Relaxed structures: R-3m MoB2(10-11) on Ia-3 Lu2O3(100)

5 cells of MoB2(10-11) on 1 of Lu2O3(100), with [2-531] along [001]; the film is strained by +3.1% and −3.8% in the plane and +0.2% along its normal. The learned potential PET-MAD placed the film on the substrate, for up to three pairs of terminations. DFT then relaxed up to 6 Å on each side of the interface, with the rest of the substrate held and the rest of the film rigid, and the same atoms of each slab alone.

The interface (100 B, 64 Lu, 50 Mo and 96 O atoms), relaxed in r2SCAN+rVV10:
310
Lattice="10.2395 0 0 0 10.2395 0 0 0 50.4" pbc="T T F"
O 6.517 3.846 7.375
O 8.832 6.405 7.372
Lu 7.676 5.127 8.514
Lu 5.659 2.553 8.608
Lu 9.704 7.688 8.61
Lu 2.559 0.004 9.001
O 3.798 1.747 9.395
O 1.325 8.504 9.395
O 6.686 1.093 9.684
O 9.054 3.707 9.668
O 6.299 6.54 9.665
O 8.674 9.147 9.682
O 1.27 1.055 10.175
O 6.228 3.75 10.213
O 9.127 6.491 10.211
O 3.849 9.192 10.175
Lu 7.818 2.479 10.907
Lu 7.538 7.766 10.905
Lu 5.226 0.359 11.016
Lu 10.132 9.886 11.016
Lu 2.593 2.447 11.101
Lu 9.99 4.841 11.133
Lu 5.369 5.402 11.133
Lu 2.527 7.798 11.102
O 9.189 1.201 12.098
O 3.978 3.891 12.053
O 1.143 6.353 12.052
O 6.17 9.043 12.099
O 1.203 3.571 12.348
O 3.92 6.671 12.347
O 3.575 1.12 12.381
O 1.545 9.122 12.381
O 6.389 1.565 12.528
O 8.62 3.979 12.463
O 6.742 6.266 12.461
O 8.974 8.679 12.528
Lu 2.561 5.123 13.239
Lu 7.679 0.001 13.31
Lu 4.814 2.562 13.619
Lu 9.9 2.554 13.627
Lu 0.304 7.681 13.62
Lu 5.458 7.688 13.626
Lu 2.559 0 13.974
Lu 7.678 5.121 14.014
O 1.23 1.562 14.762
O 6.349 3.558 14.762
O 9.01 6.682 14.762
O 3.89 8.678 14.762
O 8.678 1.11 14.882
O 3.558 4.01 14.882
O 1.562 6.229 14.882
O 6.682 9.13 14.882
O 4.01 1.23 15.214
O 9.13 3.89 15.214
O 6.229 6.349 15.214
O 1.11 9.01 15.214
Lu 0 0.339 16.212
Lu 2.56 2.56 16.212
Lu 7.68 2.56 16.212
Lu 5.12 4.78 16.212
Lu 0 5.459 16.212
Lu 2.56 7.68 16.212
Lu 7.68 7.68 16.212
Lu 5.12 9.9 16.212
O 6.229 1.23 17.21
O 1.11 3.89 17.21
O 4.01 6.349 17.21
O 9.13 9.01 17.21
O 1.562 1.11 17.542
O 6.682 4.01 17.542
O 8.678 6.229 17.542
O 3.558 9.13 17.542
O 9.01 1.562 17.663
O 3.89 3.558 17.663
O 1.23 6.682 17.663
O 6.349 8.678 17.663
Lu 7.68 0 18.433
Lu 2.56 5.12 18.433
Lu 0.339 2.56 18.772
Lu 5.459 2.56 18.772
Lu 4.78 7.68 18.772
Lu 9.9 7.68 18.772
Lu 2.56 0 19.112
Lu 7.68 5.12 19.112
O 3.89 1.562 19.882
O 9.01 3.558 19.882
O 6.349 6.682 19.882
O 1.23 8.678 19.882
O 6.682 1.11 20.002
O 1.562 4.01 20.002
O 3.558 6.229 20.002
O 8.678 9.13 20.002
O 1.11 1.23 20.334
O 6.229 3.89 20.334
O 9.13 6.349 20.334
O 4.01 9.01 20.334
Lu 5.12 0.339 21.332
Lu 2.56 2.56 21.332
Lu 7.68 2.56 21.332
Lu 0 4.78 21.332
Lu 5.12 5.459 21.332
Lu 2.56 7.68 21.332
Lu 7.68 7.68 21.332
Lu 0 9.9 21.332
O 9.13 1.23 22.33
O 4.01 3.89 22.33
O 1.11 6.349 22.33
O 6.229 9.01 22.33
O 3.558 1.11 22.662
O 8.678 4.01 22.662
O 6.682 6.229 22.662
O 1.562 9.13 22.662
O 6.349 1.562 22.782
O 1.23 3.558 22.782
O 3.89 6.682 22.782
O 9.01 8.678 22.782
Lu 7.679 0.001 23.532
Lu 2.558 5.119 23.5
Lu 4.776 2.543 23.9
Lu 9.925 2.555 23.9
Lu 0.347 7.686 23.904
Lu 5.437 7.684 23.901
Lu 2.561 10.235 24.236
Lu 7.686 5.118 24.299
O 1.247 1.56 24.993
O 3.507 3.985 25.044
O 3.877 8.678 24.999
O 8.692 1.106 25.1
O 1.609 6.236 25.061
O 6.671 9.134 25.101
O 6.333 3.576 25.17
O 9.046 6.652 25.179
O 4.041 1.211 25.429
O 1.083 9.017 25.422
O 9.123 3.877 25.475
O 6.256 6.363 25.47
Lu 4.904 4.825 26.34
Lu 7.734 2.393 26.412
Lu 0.223 5.405 26.38
Lu 7.655 7.851 26.395
Lu 0.044 0.32 26.494
Lu 2.642 2.47 26.542
Lu 5.077 9.906 26.505
Lu 2.483 7.766 26.56
O 6.441 1.051 27.344
O 3.969 6.396 27.428
O 8.944 9.171 27.363
O 1.137 3.821 27.494
O 3.92 3.668 27.732
O 1.544 1.108 27.765
O 1.228 6.556 27.776
O 3.634 9.06 27.788
O 9.049 1.648 27.938
O 6.364 8.546 27.951
Lu 7.681 0.008 28.638
Lu 2.595 5.102 28.625
Lu 4.705 7.751 28.934
Lu 0.518 2.379 28.96
O 2.031 3.604 30.107
O 4.12 5.796 30.077
B 9.017 4.835 30.948
B 4.938 0.771 30.962
B 6.971 2.811 30.96
B 0.834 6.917 30.951
B 2.944 8.981 30.968
B 2.579 3.149 31.343
B 4.605 5.215 31.295
B 0.553 1.103 31.528
B 6.656 7.207 31.537
B 8.726 9.279 31.497
Mo 7.128 0.635 31.728
Mo 9.162 2.679 31.745
Mo 0.963 4.738 31.696
Mo 3.014 6.804 31.696
Mo 5.085 8.842 31.777
Mo 2.83 0.837 31.982
Mo 4.893 2.865 31.993
Mo 6.924 4.927 31.963
Mo 8.964 6.985 31.965
Mo 0.778 9.039 31.965
B 9.381 0.437 32.265
B 1.206 2.492 32.345
B 3.266 4.51 32.329
B 5.266 6.552 32.334
B 7.329 8.62 32.258
B 5.045 0.678 32.696
B 7.09 2.716 32.69
B 9.16 4.755 32.676
B 0.971 6.789 32.681
B 3.006 8.842 32.693
B 6.126 1.638 33.58
B 8.178 3.683 33.57
B 10.206 5.748 33.573
B 2.008 7.795 33.577
B 4.079 9.827 33.58
B 1.802 1.867 33.932
B 3.85 3.917 33.909
B 5.892 5.958 33.924
B 7.942 8.009 33.915
B 9.992 10.057 33.916
Mo 8.412 1.391 34.245
Mo 0.234 3.446 34.235
Mo 2.271 5.488 34.228
Mo 4.315 7.526 34.24
Mo 6.372 9.589 34.254
Mo 4.047 1.667 34.616
Mo 6.097 3.716 34.615
Mo 8.14 5.762 34.61
Mo 10.183 7.816 34.605
Mo 1.999 9.86 34.614
B 0.43 1.188 34.889
B 2.481 3.242 34.894
B 4.521 5.28 34.895
B 6.572 7.328 34.887
B 8.622 9.378 34.886
B 6.32 1.442 35.281
B 8.375 3.484 35.276
B 0.179 5.536 35.276
B 2.226 7.582 35.277
B 4.277 9.627 35.28
B 5.342 0.372 36.148
B 7.39 2.42 36.148
B 9.438 4.468 36.148
B 1.246 6.516 36.148
B 3.294 8.564 36.148
B 1.016 0.604 36.524
B 3.063 2.652 36.524
B 5.111 4.7 36.524
B 7.159 6.748 36.524
B 9.207 8.796 36.524
Mo 7.622 0.134 36.802
Mo 9.67 2.182 36.802
Mo 1.479 4.23 36.802
Mo 3.527 6.278 36.802
Mo 5.575 8.325 36.802
Mo 3.259 0.412 37.206
Mo 5.307 2.46 37.206
Mo 7.355 4.508 37.206
Mo 9.403 6.556 37.206
Mo 1.211 8.604 37.206
B 1.673 1.985 37.483
B 3.721 4.033 37.483
B 5.768 6.081 37.483
B 7.816 8.129 37.483
B 9.864 10.176 37.483
B 5.539 0.175 37.858
B 7.587 2.223 37.858
B 9.635 4.271 37.858
B 1.443 6.319 37.858
B 3.491 8.367 37.858
B 6.606 1.156 38.726
B 8.654 3.204 38.726
B 0.463 5.252 38.726
B 2.51 7.3 38.726
B 4.558 9.348 38.726
B 2.286 1.378 39.136
B 4.334 3.426 39.136
B 6.382 5.474 39.136
B 8.43 7.522 39.136
B 0.238 9.57 39.136
Mo 8.896 0.914 39.407
Mo 0.705 2.962 39.407
Mo 2.752 5.01 39.407
Mo 4.8 7.058 39.407
Mo 6.848 9.106 39.407
Mo 4.533 1.183 39.786
Mo 6.581 3.231 39.786
Mo 8.629 5.279 39.786
Mo 0.438 7.327 39.786
Mo 2.486 9.375 39.786
B 0.903 0.715 40.1
B 2.951 2.763 40.1
B 4.999 4.811 40.1
B 7.046 6.858 40.1
B 9.094 8.906 40.1
B 6.824 0.94 40.418
B 8.872 2.988 40.418
B 0.68 5.036 40.418
B 2.728 7.084 40.418
B 4.776 9.132 40.418
B 7.893 1.918 41.274
B 9.941 3.966 41.274
B 1.749 6.014 41.274
B 3.797 8.062 41.274
B 5.845 10.11 41.274
B 1.527 0.09 41.823
B 3.575 2.138 41.823
B 5.623 4.186 41.823
B 7.671 6.234 41.823
B 9.719 8.282 41.823
Mo 10.099 1.759 42.009
Mo 1.908 3.807 42.009
Mo 3.956 5.855 42.009
Mo 6.003 7.903 42.009
Mo 8.051 9.951 42.009
Mo 5.86 1.905 42.237
Mo 7.908 3.953 42.237
Mo 9.956 6.001 42.237
Mo 1.764 8.049 42.237
Mo 3.812 10.097 42.237
B 2.095 1.57 42.314
B 4.143 3.618 42.314
B 6.191 5.666 42.314
B 8.239 7.714 42.314
B 0.048 9.761 42.314
B 7.989 1.822 42.973
B 10.037 3.87 42.973
B 1.845 5.918 42.973
B 3.893 7.965 42.973
B 5.941 10.013 42.973

The strained slab of R-3m MoB2(10-11) alone (100 B and 50 Mo atoms), relaxed in r2SCAN+rVV10:
150
Lattice="10.2395 0 0 0 10.2395 0 0 0 25.6" pbc="T T F"
B 4.935 0.774 6.79
B 6.983 2.822 6.79
B 9.031 4.87 6.79
B 0.839 6.918 6.79
B 2.887 8.965 6.79
Mo 7.076 0.68 7.521
B 0.597 1.015 7.458
Mo 9.124 2.728 7.521
B 2.645 3.063 7.459
Mo 0.932 4.776 7.521
B 4.693 5.111 7.459
Mo 2.98 6.824 7.521
B 6.741 7.159 7.458
Mo 5.028 8.872 7.521
B 8.789 9.207 7.458
Mo 2.836 0.825 7.816
Mo 4.884 2.873 7.816
Mo 6.932 4.921 7.816
Mo 8.979 6.969 7.816
Mo 0.788 9.017 7.816
B 9.364 0.441 7.982
B 1.172 2.489 7.982
B 3.22 4.537 7.982
B 5.268 6.584 7.983
B 7.316 8.632 7.982
B 5.056 0.653 8.502
B 7.103 2.701 8.502
B 9.151 4.749 8.502
B 0.96 6.797 8.502
B 3.008 8.845 8.502
B 6.155 1.601 9.37
B 8.203 3.649 9.37
B 0.011 5.697 9.37
B 2.059 7.745 9.37
B 4.107 9.793 9.37
B 1.812 1.849 9.72
B 3.86 3.897 9.72
B 5.907 5.945 9.72
B 7.955 7.992 9.72
B 10.003 10.04 9.72
Mo 8.431 1.373 10.047
Mo 0.24 3.42 10.047
Mo 2.288 5.468 10.047
Mo 4.336 7.516 10.047
Mo 6.383 9.564 10.047
Mo 4.058 1.651 10.404
Mo 6.106 3.699 10.404
Mo 8.154 5.747 10.404
Mo 10.202 7.795 10.404
Mo 2.01 9.842 10.404
B 0.442 1.17 10.681
B 2.49 3.218 10.681
B 4.538 5.266 10.681
B 6.585 7.314 10.681
B 8.633 9.362 10.681
B 6.342 1.414 11.078
B 8.39 3.462 11.078
B 0.199 5.51 11.078
B 2.247 7.558 11.078
B 4.294 9.606 11.078
B 5.364 0.345 11.945
B 7.412 2.393 11.945
B 9.46 4.441 11.945
B 1.268 6.488 11.945
B 3.316 8.536 11.945
B 1.038 0.577 12.32
B 3.086 2.624 12.32
B 5.134 4.672 12.32
B 7.181 6.72 12.32
B 9.229 8.768 12.32
Mo 7.645 0.106 12.598
Mo 9.693 2.154 12.598
Mo 1.501 4.202 12.598
Mo 3.549 6.25 12.598
Mo 5.597 8.298 12.598
Mo 3.282 0.385 13.002
Mo 5.33 2.433 13.002
Mo 7.377 4.481 13.002
Mo 9.425 6.529 13.002
Mo 1.234 8.576 13.002
B 1.695 1.957 13.28
B 3.743 4.005 13.28
B 5.791 6.053 13.28
B 7.839 8.101 13.28
B 9.887 10.149 13.28
B 5.561 0.148 13.654
B 7.609 2.196 13.654
B 9.657 4.244 13.654
B 1.466 6.292 13.654
B 3.513 8.34 13.654
B 6.629 1.129 14.522
B 8.677 3.176 14.522
B 0.485 5.224 14.522
B 2.533 7.272 14.522
B 4.581 9.32 14.522
B 2.309 1.351 14.932
B 4.357 3.399 14.932
B 6.404 5.447 14.932
B 8.452 7.495 14.932
B 0.261 9.543 14.932
Mo 8.919 0.887 15.203
Mo 0.727 2.935 15.203
Mo 2.775 4.983 15.203
Mo 4.823 7.03 15.203
Mo 6.871 9.078 15.203
Mo 4.556 1.156 15.582
Mo 6.604 3.204 15.582
Mo 8.652 5.252 15.582
Mo 0.46 7.3 15.582
Mo 2.508 9.348 15.582
B 0.925 0.687 15.897
B 2.973 2.735 15.897
B 5.021 4.783 15.897
B 7.069 6.831 15.897
B 9.117 8.879 15.897
B 6.846 0.912 16.215
B 8.894 2.96 16.215
B 0.703 5.008 16.215
B 2.75 7.056 16.215
B 4.798 9.104 16.215
B 7.915 1.891 17.071
B 9.963 3.939 17.071
B 1.772 5.987 17.071
B 3.82 8.035 17.071
B 5.867 10.082 17.071
B 1.55 0.063 17.619
B 3.597 2.111 17.619
B 5.645 4.159 17.619
B 7.693 6.206 17.619
B 9.741 8.254 17.619
Mo 10.122 1.732 17.806
Mo 1.93 3.78 17.806
Mo 3.978 5.828 17.806
Mo 6.026 7.876 17.806
Mo 8.074 9.924 17.806
Mo 5.882 1.878 18.033
Mo 7.93 3.926 18.033
Mo 9.978 5.974 18.033
Mo 1.787 8.022 18.033
Mo 3.835 10.069 18.033
B 2.118 1.542 18.11
B 4.166 3.59 18.11
B 6.214 5.638 18.11
B 8.262 7.686 18.11
B 0.07 9.734 18.11
B 8.011 1.794 18.769
B 10.059 3.842 18.769
B 1.867 5.89 18.769
B 3.915 7.938 18.769
B 5.963 9.986 18.769
